Relaxed structures: Fm-3m PbS(100) on Pm-3m SrZrO3(100)

1 cell of PbS(100) on 1 of SrZrO3(100), with [01-1] along [010]; the film is strained by −1.5% and −1.5% in the plane and +0.7% along its normal. The learned potential PET-MAD placed the film on the substrate, for up to three pairs of terminations. DFT then relaxed up to 6 Å on each side of the interface, with the rest of the substrate held and the rest of the film rigid, and the same atoms of each slab alone.

The interface (15 O, 8 Pb, 8 S, 5 Sr and 5 Zr atoms), relaxed in r2SCAN+rVV10:
41
Lattice="4.1398 0 0 0 4.1398 0 0 0 56" pbc="T T F"
O 0.002 2.064 7.012
Zr 2.068 2.065 6.999
O 2.075 4.136 7.011
Sr 4.132 4.134 8.832
O 2.075 2.068 8.952
O 0.004 2.07 11.039
Zr 2.071 2.069 11.044
O 2.084 4.139 11.041
Sr 0 0 13.089
O 2.07 2.07 13.089
O 2.07 0 15.159
O 0 2.07 15.159
Zr 2.07 2.07 15.159
Sr 0 0 17.229
O 2.07 2.07 17.229
O 2.07 0 19.299
O 0 2.07 19.299
Zr 2.07 2.07 19.299
Sr 0.007 0.074 21.32
O 2.064 2.009 21.363
O 4.134 2.04 23.406
O 2.056 4.124 23.411
Zr 2.065 2.074 23.462
Sr 4.133 0.034 25.218
O 2.071 2.001 25.517
Pb 2.069 2.039 28.04
S 0.001 4.11 28.092
S 2.064 2.028 31.107
Pb 4.132 4.098 31.124
Pb 2.07 2.037 34.068
S 0 4.107 34.068
S 2.07 2.037 37.059
Pb 0 4.107 37.059
Pb 2.07 2.037 40.051
S 0 4.107 40.051
S 2.07 2.037 43.043
Pb 0 4.107 43.043
Pb 2.074 2.037 46.151
S 0.006 4.107 46.207
S 2.073 2.039 48.939
Pb 0.002 4.103 49.006

The strained slab of Fm-3m PbS(100) alone (8 Pb and 8 S atoms), relaxed in r2SCAN+rVV10:
16
Lattice="4.1398 0 0 0 4.1398 0 0 0 34.56" pbc="T T F"
Pb 2.077 2.031 6.829
S 0.008 4.108 6.897
S 2.078 2.036 9.627
Pb 0.006 4.107 9.683
Pb 2.073 2.036 12.793
S 0.003 4.106 12.793
S 2.073 2.036 15.785
Pb 0.003 4.106 15.785
Pb 2.073 2.036 18.776
S 0.003 4.106 18.776
S 2.073 2.036 21.768
Pb 0.003 4.106 21.768
Pb 2.077 2.036 24.876
S 0.009 4.106 24.933
S 2.076 2.038 27.664
Pb 0.005 4.102 27.731
